Computed properties of Mn2CrSe4 (P-42m)

Mn2CrSe4 was modelled from Cu2CrSe4 (P-42m; itself a constructed crystal) by replacing Cu by Mn.

The geometry is from rev-vdW-DF2 (VASP, 500 eV cutoff) under symmetry constraints.

Computing times, on virtual CPUs of a shared Intel Xeon server
Method | k-points | One run
rev-vdW-DF2 (VASP) | 7×7×7 | not given
M06-SX (VASP) | 4×4×4 | not given
HSE06 (VASP) | 6×6×6 | not given
PBEsol+DMFT (w2dynamics) | 6×6×6 | 9.4 min on 8 CPUs
One run is the wall time to compute the 7-atom cell from scratch, at fixed geometry with those k-points, plus any analysis of its bands, orbitals and charges, which differs between methods. HSE06 (VASP) takes its exact exchange from every second k-point along each axis. DMFT's k-points and times are for primitive cells, which can have fewer atoms, and one run covers its bands and all the iterations of its loop.

Method
rev-vdW-DF2

The spins were started parallel, and another order may lie lower. r2SCAN+rVV10 in the program VASP has no result, as it relaxes the crystal to another structure. Dynamical mean-field theory (PBEsol+DMFT in w2dynamics; U = 4.5 eV and J = 0.7 eV on Cr d; U = 6 eV and J = 0.76 eV on Mn d; a static U of 3 eV on Se p) describes the paramagnet at 600 K. Such results depend on U and J, and some true Mott insulators stay metals. The paramagnet is a bad metal, in which d electrons of Mn scatter too strongly to form quasiparticles, so it has no mass enhancement. It has unscreened d moments of up to 3.8 μB.

The crystal is tetragonal (P-42m). Its primitive cell in POSCAR format:
Mn2CrSe4
1.0
5.5323 0 0
0 5.5323 0
0 0 5.4764
Cr Mn Se
1 2 4
Direct
0 0 0
0.5 0 0
0 0.5 0
0.2328 0.2328 0.2633
0.2328 0.7672 0.7367
0.7672 0.7672 0.2633
0.7672 0.2328 0.7367